Relaxed structures from a DFT study of interstitial F in amorphous In-Ga oxide (In:Ga = 1:1)

They can include metastable forms and reference structures, such as a clean host or a free molecule. Learned potentials proposed many of the starting structures, and made any amorphous part.

A periodic cell (FGa36In36O108, charge -1), relaxed in r2SCAN:
181
Lattice="13.3057 0 0 0 13.3057 0 0 0 13.3057" pbc="T T T"
In 11.011 12.921 0.016
O 2.344 2.742 0.076
In 8.717 6.226 0.066
O 11.618 10.851 0.109
O 10.226 7.697 0.328
O 2.181 5.867 0.394
O 5.252 2.621 0.49
In 0.527 1.63 0.581
O 8.032 4.205 0.71
In 5.977 8.307 0.728
O 6.638 6.29 0.823
Ga 11.821 4.103 0.864
O 6.043 10.386 0.884
Ga 9.167 2.788 1.027
In 2.873 7.623 1.058
Ga 7.88 0.022 1.232
O 12.592 5.702 1.31
Ga 2.246 10.992 1.319
Ga 3.618 2.805 1.426
O 9.452 12.464 1.411
O 12.072 0.615 1.51
In 12.903 9.651 1.567
O 1.81 9.235 1.666
O 9.314 9.632 1.828
O 8.036 1.701 1.922
O 13.301 3.232 1.947
O 10.529 3.526 1.985
In 1.185 5.031 1.972
O 0.573 11.392 2.068
O 4.541 7.933 2.299
O 6.437 12.996 2.279
O 1.255 0.74 2.385
O 9.2 6.276 2.388
O 3.47 11.813 2.449
Ga 9.892 7.998 2.499
O 4.027 1.403 2.552
O 2.883 3.998 2.61
In 7.152 5.298 2.615
O 11.782 8.227 2.635
In 6.08 1.821 2.721
Ga 9.718 11.194 2.713
Ga 12.823 12.719 2.672
In 5.543 11.213 2.835
O 5.586 3.916 3.007
Ga 2.838 0.145 3.167
O 11.448 11.407 3.306
O 1.066 6.674 3.365
In 13.155 2.079 3.708
O 8.261 3.891 3.732
O 6.24 9.372 3.694
In 10.151 4.659 3.79
Ga 12.619 7.103 3.83
Ga 4.073 4.382 3.971
O 8.361 11.318 3.96
Ga 5.1 7.783 4.061
O 11.987 5.435 4.183
O 6.586 6.641 4.218
O 9.298 8.47 4.284
O 12.732 0.135 4.368
O 3.77 6.171 4.387
Ga 7.812 9.612 4.587
O 6.844 1.529 4.652
O 11.464 2.913 4.801
O 5.765 12.12 4.832
Ga 2.11 6.716 4.915
O 2.582 0.295 4.956
O 1.03 3.212 4.954
In 7.693 13.009 5.041
Ga 11.531 12.037 5.147
Ga 7.605 3.067 5.244
O 3.936 3.316 5.435
O 12.127 7.952 5.43
O 10.076 13.264 5.386
O 1.615 8.438 5.514
O 9.115 5.666 5.612
Ga 10.472 8.694 5.72
Ga 10.595 1.66 5.83
Ga 7.307 6.011 5.776
O 4.5 8.36 5.756
O 10.524 10.517 5.826
In 12.926 4.439 5.856
O 3.022 11.127 5.987
O 6.598 4.34 6.089
In 2.409 2.089 6.155
O 1.053 5.975 6.229
Ga 3.016 9.372 6.203
O 9.015 2.552 6.28
O 7.839 9.734 6.401
In 4.593 12.426 6.434
O 12.797 11.726 6.456
In 1.435 12.487 6.537
O 0.735 1.14 7.046
In 0.205 7.822 7.041
O 7.883 12.837 7.117
In 4.888 3.876 7.218
O 11.594 5.445 7.193
Ga 9.856 5.962 7.245
In 9.252 11.298 7.248
O 9.749 7.833 7.276
F 5.673 1.897 7.418
O 6.875 6.877 7.376
O 3.226 0.269 7.463
O 11.239 2.013 7.575
O 3.826 5.671 7.649
In 4.683 7.501 7.771
Ga 7.677 8.681 7.939
O 0.26 3.891 7.974
O 2.881 8.76 8.001
O 3.076 2.998 8.139
Ga 13.004 2.098 8.164
O 12.296 9.122 8.208
Ga 12.554 11.029 8.246
O 1.163 11.108 8.227
In 9.408 2.759 8.321
O 5.586 11.903 8.257
O 5.852 9.057 8.429
O 9.047 4.875 8.579
O 10.857 11.761 8.566
In 2.155 4.883 8.659
Ga 6.928 13.201 8.713
Ga 12.356 5.375 8.869
O 0.571 6.5 8.853
O 8.868 9.976 8.854
O 7.848 1.649 9.03
O 5.96 4.159 9.075
Ga 2.108 9.935 9.225
In 3.461 1.188 9.299
In 10.462 8.469 9.252
In 7.214 5.779 9.422
Ga 5.285 10.51 9.391
O 8.186 7.699 9.618
Ga 6.324 2.497 9.656
O 11.011 6.495 9.729
O 5.528 0.812 9.775
O 13.032 1.384 9.846
O 3.563 10.655 10.129
O 12.064 4.101 10.199
O 7.908 12.603 10.163
O 2.861 6.569 10.29
In 9.706 11.458 10.338
O 12.946 11.604 10.303
O 9.836 2.735 10.421
O 5.736 7.014 10.437
Ga 1.184 7.231 10.519
O 1.064 9.04 10.482
O 2.277 13.205 10.578
O 1.744 4.022 10.695
Ga 0.439 13.191 10.696
In 10.025 4.867 10.755
Ga 6.994 8.344 10.921
O 6.251 10.038 10.891
O 10.814 9.565 11.02
O 3.951 2.257 11.069
In 8.564 1.077 11.275
In 11.558 1.891 11.296
O 10.465 13.256 11.287
Ga 0.126 4.393 11.422
O 8.018 5.334 11.424
O 6.878 2.548 11.473
Ga 4.246 6.626 11.483
Ga 3.17 11.853 11.546
O 0.075 6.218 11.585
In 12.831 10.103 11.672
Ga 3.097 3.631 11.888
O 4.495 4.87 12.079
In 5.351 1.14 12.191
O 8.73 11.131 12.219
O 4.776 12.452 12.165
O 13.024 0.477 12.321
In 6.657 11.395 12.419
O 7.722 8.267 12.615
O 12.696 3.231 12.679
In 6.399 4.237 12.717
O 7.234 0.153 12.804
O 10.65 5.157 12.761
O 4.277 7.918 12.781
O 2.025 11.294 12.828
O 9.901 1.765 12.982
In 12.038 6.882 13.041
In 9.706 9.585 13.014
O 13.128 8.617 13.069

A periodic cell (FGa36In36O108, charge -1), relaxed in HSE06:
181
Lattice="13.3057 0 0 0 13.3057 0 0 0 13.3057" pbc="T T T"
In 11.007 12.902 0.021
O 2.347 2.733 0.078
In 8.704 6.232 0.066
O 11.612 10.844 0.093
O 10.217 7.691 0.315
O 2.195 5.892 0.43
O 5.241 2.604 0.46
In 0.526 1.627 0.583
O 8.009 4.217 0.694
In 5.984 8.318 0.734
Ga 11.822 4.096 0.86
O 6.671 6.335 0.874
O 6.049 10.39 0.894
Ga 9.15 2.803 1.012
In 2.896 7.637 1.069
Ga 7.871 0.037 1.222
O 12.603 5.687 1.291
Ga 2.239 11.009 1.335
Ga 3.626 2.797 1.423
O 9.437 12.468 1.402
O 12.077 0.591 1.486
In 12.914 9.637 1.535
O 1.807 9.242 1.621
O 9.332 9.639 1.825
O 8.007 1.72 1.895
O 13.301 3.227 1.948
O 10.513 3.539 1.966
In 1.189 5.033 1.968
O 0.555 11.372 2.084
O 4.544 7.965 2.307
O 6.44 13 2.281
O 1.251 0.733 2.37
O 9.214 6.284 2.4
Ga 9.897 8.006 2.5
O 3.466 11.816 2.473
O 4.032 1.404 2.563
O 2.879 3.987 2.604
In 7.141 5.302 2.624
O 11.791 8.232 2.62
In 6.08 1.813 2.744
Ga 9.708 11.206 2.711
Ga 12.811 12.714 2.674
In 5.543 11.229 2.843
O 5.579 3.908 3.003
Ga 2.828 0.155 3.173
O 11.423 11.436 3.321
O 1.049 6.668 3.365
In 13.16 2.084 3.71
O 8.259 3.915 3.737
O 6.23 9.403 3.721
In 10.142 4.68 3.767
Ga 12.609 7.107 3.827
Ga 4.065 4.379 3.966
O 8.365 11.33 3.972
Ga 5.103 7.798 4.062
O 11.963 5.449 4.19
O 6.576 6.648 4.221
O 9.3 8.493 4.28
O 12.707 0.16 4.351
O 3.751 6.169 4.379
O 6.891 1.534 4.646
Ga 7.813 9.627 4.595
O 11.464 2.923 4.786
O 5.77 12.146 4.843
O 2.511 0.313 4.947
Ga 2.095 6.718 4.908
O 1.005 3.193 4.985
In 7.703 13.012 5.06
Ga 11.517 12.062 5.154
Ga 7.615 3.084 5.253
O 3.917 3.336 5.446
O 12.115 7.966 5.417
O 10.07 13.289 5.394
O 1.607 8.431 5.534
O 9.104 5.669 5.623
Ga 10.464 8.706 5.722
Ga 10.593 1.685 5.822
Ga 7.302 6.017 5.776
O 4.478 8.358 5.751
O 10.528 10.527 5.847
In 12.911 4.442 5.852
O 3.027 11.128 5.991
O 6.579 4.351 6.067
In 2.413 2.087 6.157
O 1.016 5.985 6.204
Ga 3 9.373 6.213
O 9.023 2.577 6.293
O 7.847 9.717 6.41
O 12.797 11.765 6.455
In 4.623 12.361 6.468
In 1.447 12.494 6.544
In 0.177 7.806 7.025
O 0.791 1.133 7.118
O 7.88 12.798 7.123
In 4.881 3.905 7.216
O 11.594 5.437 7.197
Ga 9.857 5.956 7.248
O 9.762 7.827 7.275
In 9.253 11.275 7.268
O 3.281 0.269 7.435
F 5.728 1.967 7.434
O 6.863 6.878 7.374
O 11.254 2.03 7.56
O 3.814 5.677 7.678
In 4.679 7.502 7.746
Ga 7.666 8.672 7.949
O 0.269 3.894 7.977
O 2.911 8.781 8.008
O 3.092 2.997 8.144
Ga 13.01 2.104 8.173
O 12.296 9.114 8.193
Ga 12.553 11.023 8.221
O 1.159 11.088 8.204
In 9.433 2.76 8.328
O 5.601 11.87 8.281
O 5.843 9.037 8.445
O 9.053 4.869 8.584
O 10.856 11.73 8.582
In 2.156 4.863 8.684
Ga 6.945 13.175 8.725
Ga 12.36 5.381 8.868
O 0.58 6.494 8.85
O 8.868 9.959 8.86
O 7.888 1.632 9.026
O 5.982 4.163 9.065
In 10.463 8.464 9.241
Ga 2.098 9.932 9.228
In 3.472 1.178 9.277
In 7.218 5.776 9.433
Ga 5.27 10.481 9.412
Ga 6.352 2.485 9.594
O 8.171 7.691 9.615
O 5.54 0.814 9.733
O 11.005 6.497 9.721
O 13.003 1.38 9.85
O 3.548 10.655 10.136
O 12.069 4.117 10.197
O 7.934 12.605 10.166
O 2.857 6.558 10.323
In 9.705 11.447 10.348
O 12.978 11.6 10.306
O 9.859 2.733 10.421
O 5.747 6.992 10.466
Ga 1.183 7.222 10.521
O 1.054 9.03 10.473
O 2.279 13.203 10.548
O 1.749 4.018 10.71
Ga 0.442 13.2 10.694
In 10.034 4.866 10.755
Ga 6.989 8.332 10.928
O 6.243 10.024 10.905
O 10.803 9.56 11.005
O 3.944 2.221 11.06
In 8.572 1.075 11.271
In 11.555 1.877 11.313
O 10.463 13.242 11.313
O 6.878 2.528 11.436
Ga 0.123 4.391 11.422
O 8.026 5.323 11.424
Ga 4.252 6.607 11.499
Ga 3.175 11.872 11.542
O 0.074 6.214 11.591
In 12.799 10.089 11.641
Ga 3.11 3.597 11.884
O 4.505 4.844 12.083
O 4.799 12.455 12.126
In 5.364 1.133 12.163
O 8.718 11.096 12.208
O 13.038 0.496 12.316
In 6.656 11.382 12.427
O 7.717 8.261 12.615
O 12.688 3.231 12.676
In 6.408 4.194 12.683
O 7.237 0.14 12.793
O 10.642 5.164 12.754
O 4.296 7.896 12.798
O 2.062 11.352 12.857
O 9.879 1.775 12.973
In 12.028 6.87 13.041
O 13.089 8.617 13.042
In 9.708 9.578 13.016
